Relaxed surfaces of CdSnFe2O6 (Pbcm)

Miller indices refer to the conventional cell with roughly a = 6.7 Å, b = 5.8 Å, c = 12.3 Å. A slab's termination, or an adsorbate's site, needn't be the most stable one. Unless it was free, the lattice is the bulk crystal's, which may come from another functional.

A (100) slab (8 Cd, 16 Fe, 48 O and 8 Sn atoms), relaxed in r2SCAN+U:
80
Lattice="5.7215 0 0 0 12.2899 0 0 0 26.2796" pbc="T T F"
Cd 4.291 0 7.268
O 4.162 3.072 7.317
Cd 4.291 6.145 7.268
O 4.42 9.217 7.317
O 0.46 1.113 7.351
O 0.46 5.032 7.351
O 2.401 7.258 7.351
O 2.401 11.177 7.351
Fe 0.247 3.072 7.463
Fe 2.614 9.217 7.463
Sn 1.43 0 8.837
Sn 1.43 6.145 8.837
Fe 3.281 3.072 8.929
Fe 5.302 9.217 8.929
O 1.409 3.072 8.984
O 1.452 9.217 8.984
O 3.241 1.031 9.052
O 3.241 5.114 9.052
O 5.342 7.176 9.052
O 5.342 11.259 9.052
O 0.403 1.033 10.434
O 0.403 5.112 10.434
O 2.458 7.178 10.434
O 2.458 11.257 10.434
Sn 4.291 0 10.601
Fe 0.446 3.072 10.632
O 4.301 3.072 10.568
Sn 4.291 6.145 10.601
Fe 2.415 9.217 10.632
O 4.282 9.217 10.568
O 3.43 1.09 12.117
O 3.43 5.055 12.117
O 5.152 7.235 12.117
O 5.152 11.2 12.117
Fe 3.321 3.072 12.249
Fe 5.261 9.217 12.249
Cd 1.43 0 12.309
O 1.363 3.072 12.297
Cd 1.43 6.145 12.309
O 1.498 9.217 12.297
Cd 4.291 0 13.971
Fe 0.46 3.072 14.03
O 4.223 3.072 13.982
Cd 4.291 6.145 13.971
Fe 2.401 9.217 14.03
O 4.359 9.217 13.982
O 0.569 1.09 14.163
O 0.569 5.055 14.163
O 2.292 7.235 14.163
O 2.292 11.2 14.163
Fe 3.307 3.072 15.647
Fe 5.276 9.217 15.647
Sn 1.43 0 15.678
O 1.44 3.072 15.711
Sn 1.43 6.145 15.678
O 1.421 9.217 15.711
O 3.264 1.033 15.846
O 3.264 5.112 15.846
O 5.318 7.178 15.846
O 5.318 11.257 15.846
O 0.38 1.031 17.228
O 0.38 5.114 17.228
O 2.481 7.176 17.228
O 2.481 11.259 17.228
O 4.27 3.072 17.296
O 4.312 9.217 17.296
Sn 4.291 0 17.442
Fe 0.42 3.072 17.351
Sn 4.291 6.145 17.442
Fe 2.441 9.217 17.351
Fe 3.108 3.072 18.817
Fe 5.474 9.217 18.817
O 3.321 1.113 18.929
O 3.321 5.032 18.929
O 5.262 7.258 18.929
O 5.262 11.177 18.929
Cd 1.43 0 19.012
O 1.302 3.072 18.963
Cd 1.43 6.145 19.012
O 1.559 9.217 18.963

A (010) slab (16 Cd, 32 Fe, 96 O and 16 Sn atoms), relaxed in r2SCAN+U:
160
Lattice="12.2899 0 0 0 13.5032 0 0 0 24.9933" pbc="T T F"
O 1.19 2.704 7.25
O 4.955 2.704 7.25
O 1.231 5.707 7.21
O 4.914 5.707 7.21
O 1.19 9.455 7.25
O 4.955 9.455 7.25
O 1.231 12.458 7.21
O 4.914 12.458 7.21
Fe 3.072 5.866 7.537
Fe 3.072 12.617 7.537
Fe 3.072 2.569 7.571
Fe 3.072 9.321 7.571
O 9.217 4.183 7.978
O 9.217 10.935 7.978
Cd 0.124 0.834 8.129
Cd 6.021 0.834 8.129
Cd 0.124 7.586 8.129
Cd 6.021 7.586 8.129
O 9.217 0.841 8.283
O 3.072 0.85 8.337
Sn 0.245 4.221 8.27
Sn 5.9 4.221 8.27
O 3.072 7.602 8.338
O 9.217 7.593 8.283
Sn 0.245 10.973 8.271
Sn 5.9 10.973 8.271
O 3.072 4.226 8.533
O 3.072 10.977 8.533
Fe 9.217 5.843 8.843
Fe 9.217 12.595 8.843
Fe 9.217 2.575 8.894
O 7.078 5.749 8.879
O 11.356 5.749 8.879
Fe 9.217 9.327 8.894
O 7.078 12.501 8.879
O 11.356 12.501 8.879
O 7.051 2.694 9.113
O 11.384 2.694 9.113
O 7.051 9.445 9.113
O 11.384 9.445 9.113
O 1.109 1.037 10.242
O 5.036 1.037 10.242
O 1.072 4.124 10.173
O 5.073 4.124 10.173
O 1.109 7.788 10.242
O 5.036 7.788 10.242
O 1.072 10.876 10.173
O 5.073 10.876 10.173
Fe 3.072 0.895 10.333
Fe 3.072 7.646 10.334
Fe 3.072 4.25 10.424
Fe 3.072 11.002 10.424
O 9.217 2.591 10.83
O 9.217 9.343 10.83
O 9.217 5.885 10.897
O 9.217 12.636 10.897
Sn 6.16 2.546 11.062
Sn 12.275 2.546 11.062
Cd 6.214 5.969 11.053
Cd 12.221 5.969 11.053
Sn 6.16 9.297 11.062
Sn 12.275 9.297 11.062
Cd 6.214 12.721 11.053
Cd 12.221 12.721 11.053
O 3.072 5.949 11.225
O 3.072 12.7 11.225
O 3.072 2.569 11.291
O 3.072 9.32 11.291
Fe 9.217 0.871 11.771
Fe 9.217 4.216 11.813
Fe 9.217 7.622 11.771
Fe 9.217 10.968 11.813
O 7.247 1.033 11.888
O 11.188 1.033 11.888
O 7.247 7.785 11.888
O 11.188 7.785 11.888
O 7.17 4.089 12.045
O 11.265 4.089 12.045
O 7.17 10.841 12.045
O 11.265 10.841 12.045
O 1.025 2.662 12.948
O 5.12 2.662 12.948
O 1.025 9.414 12.948
O 5.12 9.414 12.948
O 1.102 5.718 13.105
O 5.043 5.718 13.105
O 1.102 12.47 13.105
O 5.043 12.47 13.105
Fe 3.072 2.535 13.18
Fe 3.072 5.881 13.222
Fe 3.072 9.287 13.18
Fe 3.072 12.632 13.222
O 9.217 4.183 13.702
O 9.217 10.934 13.702
O 9.217 0.803 13.768
O 9.217 7.554 13.768
Cd 0.069 0.783 13.941
Cd 6.076 0.783 13.941
Sn 0.015 4.206 13.931
Sn 6.13 4.206 13.931
Cd 0.069 7.534 13.941
Cd 6.076 7.534 13.941
Sn 0.015 10.958 13.931
Sn 6.13 10.958 13.931
O 3.072 0.867 14.096
O 3.072 7.619 14.096
O 3.072 4.161 14.163
O 3.072 10.912 14.163
Fe 9.217 2.502 14.569
Fe 9.217 9.253 14.569
Fe 9.217 5.857 14.66
Fe 9.217 12.608 14.66
O 7.217 2.628 14.82
O 11.218 2.628 14.82
O 7.254 5.715 14.751
O 11.181 5.715 14.751
O 7.217 9.379 14.82
O 11.218 9.379 14.82
O 7.254 12.466 14.751
O 11.181 12.466 14.751
O 0.906 4.058 15.88
O 5.239 4.058 15.88
O 0.906 10.81 15.88
O 5.239 10.81 15.88
Fe 3.072 0.908 16.15
O 0.933 1.003 16.114
O 5.211 1.003 16.114
Fe 3.072 4.177 16.099
O 0.934 7.754 16.114
O 5.211 7.754 16.114
Fe 3.072 10.928 16.099
Fe 3.072 7.66 16.15
O 9.217 2.526 16.46
O 9.217 9.277 16.46
Sn 6.39 2.53 16.723
Sn 12.045 2.53 16.723
O 3.072 5.91 16.711
O 9.217 5.901 16.656
Sn 6.39 9.282 16.723
Sn 12.045 9.282 16.723
O 3.072 12.662 16.711
O 9.217 12.653 16.656
Cd 6.269 5.918 16.865
Cd 12.166 5.918 16.865
Cd 6.269 12.669 16.865
Cd 12.166 12.669 16.865
O 3.072 2.569 17.015
O 3.072 9.32 17.016
Fe 9.217 4.183 17.423
Fe 9.217 10.934 17.423
Fe 9.217 0.886 17.456
Fe 9.217 7.638 17.456
O 7.334 4.048 17.744
O 11.1 4.048 17.744
O 7.334 10.8 17.744
O 11.1 10.8 17.744
O 7.376 1.045 17.783
O 11.059 1.045 17.783
O 7.376 7.797 17.783
O 11.059 7.797 17.783

A (001) slab (8 Cd, 16 Fe, 48 O and 8 Sn atoms), relaxed in r2SCAN+U with the first 32 atoms held:
80
Lattice="5.7215 0 0 0 13.5032 0 0 0 24.6924" pbc="T T F"
Cd 1.43 0.802 10.262
Sn 4.291 2.548 10.262
Sn 1.43 4.204 10.262
Cd 4.291 5.95 10.262
Cd 1.43 7.553 10.262
Sn 4.291 9.299 10.262
Sn 1.43 10.956 10.262
Cd 4.291 12.701 10.262
O 2.446 2.669 11.296
O 5.307 4.082 11.296
O 2.446 9.421 11.296
O 5.307 10.834 11.296
O 5.148 1.031 11.357
O 2.287 5.72 11.357
O 5.148 7.783 11.357
O 2.287 12.472 11.357
O 1.476 0.847 13.335
Fe 5.235 0.89 13.335
Fe 2.365 2.536 13.335
O 4.237 2.577 13.335
O 1.376 4.174 13.335
Fe 5.226 4.215 13.335
Fe 2.374 5.861 13.335
O 4.337 5.904 13.335
O 1.476 7.599 13.335
Fe 5.235 7.642 13.335
Fe 2.365 9.288 13.335
O 4.237 9.329 13.335
O 1.376 10.926 13.335
Fe 5.226 10.967 13.335
Fe 2.374 12.613 13.335
O 4.337 12.656 13.335
O 1.295 0.923 6.836
O 4.303 2.629 6.794
O 1.442 4.123 6.794
O 4.155 5.829 6.836
O 1.295 7.674 6.836
O 4.303 9.38 6.794
O 1.442 10.874 6.794
O 4.155 12.58 6.836
Fe 3.306 0.835 7.205
Fe 0.434 2.552 7.192
Fe 3.295 4.199 7.192
Fe 0.445 5.916 7.205
Fe 3.306 7.587 7.205
Fe 0.434 9.304 7.192
Fe 3.295 10.951 7.192
Fe 0.445 12.668 7.205
O 3.451 1.053 9.144
O 0.387 2.69 9.148
O 3.248 4.062 9.148
O 0.59 5.698 9.144
O 3.451 7.805 9.144
O 0.387 9.441 9.148
O 3.248 10.813 9.148
O 0.59 12.45 9.144
O 5.093 0.984 15.254
O 2.461 2.636 15.294
O 5.321 4.115 15.294
O 2.232 5.768 15.254
O 5.093 7.736 15.254
O 2.461 9.388 15.294
O 5.321 10.867 15.294
O 2.232 12.519 15.254
Sn 4.35 2.602 16.412
Sn 1.489 4.149 16.412
Sn 4.35 9.354 16.412
Sn 1.489 10.901 16.412
Cd 1.474 0.851 16.51
Cd 4.335 5.901 16.51
Cd 1.474 7.603 16.51
Cd 4.335 12.652 16.51
O 0.45 2.659 17.331
O 3.311 4.092 17.331
O 0.45 9.411 17.331
O 3.311 10.844 17.331
O 3.561 0.998 17.372
O 0.7 5.753 17.372
O 3.561 7.75 17.372
O 0.7 12.505 17.372
